Relaxed structures: Fm-3m ScSe(100) on P-6m2 WC(10-10)

5 cells of ScSe(100) on 9 of WC(10-10), with [031] along [0001]; the film is strained by +1.1% and −1.5% in the plane and +0.3% along its normal. The learned potential PET-MAD placed the film on the substrate, for up to three pairs of terminations. DFT then relaxed up to 6 Å on each side of the interface, with the rest of the substrate held and the rest of the film rigid, and the same atoms of each slab alone.

The interface (45 C, 25 Sc, 25 Se and 45 W atoms), relaxed in r2SCAN+rVV10:
140
Lattice="8.4986 0 0 0 8.7147 0 0 0 38.4" pbc="T T F"
W 2.83 0 6.85
W 5.663 0 6.85
W 8.496 0 6.85
W 2.83 2.904 6.85
W 5.663 2.904 6.85
W 8.496 2.904 6.85
W 2.83 5.809 6.85
W 5.663 5.809 6.85
W 8.496 5.809 6.85
C 1.413 1.452 7.577
C 4.246 1.452 7.577
C 7.079 1.452 7.577
C 1.413 4.357 7.577
C 4.246 4.357 7.577
C 7.079 4.357 7.577
C 1.413 7.262 7.577
C 4.246 7.262 7.577
C 7.079 7.262 7.577
W 2.831 1.452 9.281
W 5.664 1.452 9.281
W 8.497 1.452 9.281
W 2.831 4.357 9.281
W 5.664 4.357 9.281
W 8.497 4.357 9.281
W 2.831 7.262 9.281
W 5.664 7.262 9.281
W 8.497 7.262 9.281
C 1.411 0 10.137
C 4.244 0 10.137
C 7.077 0 10.137
C 1.411 2.905 10.137
C 4.244 2.905 10.137
C 7.077 2.905 10.137
C 1.411 5.81 10.137
C 4.244 5.81 10.137
C 7.077 5.81 10.137
W 0 0 11.811
W 2.833 0 11.811
W 5.666 0 11.811
W 0 2.905 11.811
W 2.833 2.905 11.811
W 5.666 2.905 11.811
W 0 5.81 11.811
W 2.833 5.81 11.811
W 5.666 5.81 11.811
C 1.416 1.452 12.65
C 4.249 1.452 12.65
C 7.082 1.452 12.65
C 1.416 4.357 12.65
C 4.249 4.357 12.65
C 7.082 4.357 12.65
C 1.416 7.262 12.65
C 4.249 7.262 12.65
C 7.082 7.262 12.65
W 2.835 1.455 14.323
W 5.666 1.456 14.331
W 8.497 1.456 14.324
W 0 4.358 14.325
W 2.834 4.361 14.336
W 5.665 4.354 14.336
W 0.002 7.259 14.324
W 2.833 7.26 14.331
W 5.663 7.261 14.323
C 7.088 0.006 15.148
C 1.413 2.907 15.146
C 7.087 5.809 15.147
C 1.411 8.709 15.148
C 4.249 0.001 15.161
C 4.26 2.906 15.182
C 7.077 2.906 15.178
C 1.421 5.81 15.178
C 4.239 5.81 15.182
W 0 0.001 16.85
W 5.675 0.017 16.819
W 0.01 2.928 16.841
W 2.84 2.859 16.825
W 8.49 5.788 16.842
W 5.659 5.858 16.825
W 2.824 8.699 16.819
W 5.663 2.908 16.89
W 2.836 5.809 16.889
C 1.385 1.478 17.466
C 7.113 7.236 17.47
C 4.216 1.384 17.631
C 7.082 1.454 17.617
C 7.039 4.349 17.594
C 1.462 4.365 17.591
C 1.417 7.262 17.618
C 4.282 7.335 17.628
C 4.25 4.361 17.788
Sc 4.25 0.013 19.536
Sc 2.639 3.8 19.47
Sc 5.875 4.937 19.468
Sc 7.717 1.693 19.64
Sc 0.784 7.05 19.644
Se 1.743 0.865 20.527
Se 5.131 2.554 20.545
Se 0.004 4.373 20.543
Se 3.374 6.188 20.544
Se 6.76 7.882 20.528
Se 4.252 0.019 23.23
Sc 1.709 0.882 23.18
Se 7.662 1.763 23.216
Sc 5.116 2.638 23.206
Se 2.559 3.5 23.216
Sc 0.003 4.377 23.177
Se 5.946 5.254 23.216
Sc 3.389 6.114 23.205
Se 0.843 6.99 23.216
Sc 6.795 7.872 23.18
Sc 4.252 0.02 25.965
Se 1.703 0.891 25.965
Sc 7.652 1.763 25.965
Se 5.102 2.634 25.965
Sc 2.553 3.506 25.965
Se 0.003 4.377 25.965
Sc 5.952 5.249 25.965
Se 3.402 6.12 25.965
Sc 0.853 6.992 25.965
Se 6.802 7.863 25.965
Se 4.251 0.01 28.615
Se 7.65 1.753 28.615
Se 2.551 3.495 28.615
Se 5.95 5.239 28.615
Se 0.851 6.981 28.615
Sc 1.703 0.88 28.761
Sc 5.103 2.623 28.761
Sc 0.004 4.366 28.761
Sc 3.403 6.109 28.761
Sc 6.803 7.852 28.761
Sc 4.254 0.013 31.183
Sc 7.654 1.756 31.183
Sc 2.555 3.499 31.183
Sc 5.954 5.242 31.183
Sc 0.855 6.985 31.183
Se 1.704 0.883 31.544
Se 5.103 2.626 31.544
Se 0.004 4.369 31.544
Se 3.403 6.112 31.544
Se 6.803 7.855 31.544

The strained slab of Fm-3m ScSe(100) alone (25 Sc and 25 Se atoms), relaxed in r2SCAN+rVV10:
50
Lattice="8.4986 0 0 0 8.7147 0 0 0 25.6" pbc="T T F"
Se 1.703 0.898 7.098
Se 5.103 2.641 7.098
Se 0.004 4.384 7.098
Se 3.403 6.127 7.098
Se 6.802 7.87 7.098
Sc 4.253 0.026 7.573
Sc 7.652 1.769 7.573
Sc 2.553 3.512 7.573
Sc 5.953 5.255 7.573
Sc 0.853 6.998 7.573
Sc 1.702 0.899 9.882
Sc 5.102 2.642 9.882
Sc 0.003 4.385 9.882
Sc 3.402 6.128 9.882
Sc 6.802 7.87 9.882
Se 4.252 0.027 10.151
Se 7.652 1.77 10.151
Se 2.552 3.513 10.151
Se 5.952 5.256 10.151
Se 0.853 6.999 10.151
Sc 4.252 0.032 12.807
Se 1.702 0.903 12.807
Sc 7.651 1.775 12.807
Se 5.102 2.646 12.807
Sc 2.552 3.518 12.807
Se 0.002 4.389 12.807
Sc 5.952 5.261 12.807
Se 3.402 6.132 12.807
Sc 0.852 7.004 12.807
Se 6.801 7.875 12.807
Se 4.25 0.022 15.457
Se 7.649 1.765 15.457
Se 2.55 3.508 15.457
Se 5.95 5.251 15.457
Se 0.851 6.994 15.457
Sc 1.703 0.893 15.603
Sc 5.102 2.636 15.603
Sc 0.003 4.378 15.603
Sc 3.402 6.122 15.603
Sc 6.802 7.864 15.603
Sc 4.254 0.025 18.025
Sc 7.653 1.768 18.025
Sc 2.554 3.511 18.025
Sc 5.953 5.254 18.025
Sc 0.854 6.997 18.025
Se 1.703 0.895 18.386
Se 5.102 2.638 18.386
Se 0.003 4.381 18.386
Se 3.403 6.124 18.386
Se 6.802 7.867 18.386
